Relaxed crystal structures

LaCuAsI (P-3m1), relaxed in r2SCAN:
{"group": "P-3m1", "cell": {"a": 4.288, "c": 14.429}, "sites": [["La", "2c", 0, 0, 0.2197], ["Cu", "2d", "2/3", "1/3", 0.0665], ["As", "2d", "1/3", "2/3", 0.1067], ["I", "2d", "2/3", "1/3", 0.3713]]}

YCuAsI (P-3m1), relaxed in r2SCAN:
{"group": "P-3m1", "cell": {"a": 4.144, "c": 14.054}, "sites": [["Y", "2c", 0, 0, 0.2182], ["Cu", "2d", "2/3", "1/3", 0.0665], ["As", "2d", "1/3", "2/3", 0.1117], ["I", "2d", "2/3", "1/3", 0.3649]]}

ScCuAsI (P-3m1), relaxed in r2SCAN:
{"group": "P-3m1", "cell": {"a": 4.011, "c": 13.678}, "sites": [["Sc", "2c", 0, 0, 0.2178], ["Cu", "2d", "2/3", "1/3", 0.0625], ["As", "2d", "1/3", "2/3", 0.1186], ["I", "2d", "2/3", "1/3", 0.3593]]}

ScI3 (R-3), no spin, relaxed in r2SCAN:
{"group": "R-3", "cell": {"a": 7.282, "c": 21.232}, "sites": [["Sc", "6c", 0, 0, 0.3335], ["I", "18f", 0.6479, 0.0004, 0.0788]]}

CuI (Fm-3m), relaxed in r2SCAN:
{"group": "Fm-3m", "cell": {"a": 5.713}, "sites": [["Cu", "4a", 0, 0, 0], ["I", "4b", 0.5, 0.5, 0.5]]}

ScCuAsCl (P-3m1), relaxed in r2SCAN:
{"group": "P-3m1", "cell": {"a": 3.89, "c": 12.431}, "sites": [["Sc", "2c", 0, 0, 0.2483], ["Cu", "2d", "2/3", "1/3", 0.065], ["As", "2d", "1/3", "2/3", 0.1336], ["Cl", "2d", "2/3", "1/3", 0.3697]]}

ScCuAsBr (P-3m1), relaxed in r2SCAN:
{"group": "P-3m1", "cell": {"a": 3.933, "c": 12.949}, "sites": [["Sc", "2c", 0, 0, 0.2352], ["Cu", "2d", "2/3", "1/3", 0.0638], ["As", "2d", "1/3", "2/3", 0.127], ["Br", "2d", "2/3", "1/3", 0.3661]]}

CuBr (P4/nmm), relaxed in r2SCAN:
{"group": "P4/nmm", "origin": 2, "cell": {"a": 3.854, "c": 6.133}, "sites": [["Cu", "2a", 0.75, 0.25, 0], ["Br", "2c", 0.25, 0.25, 0.2605]]}
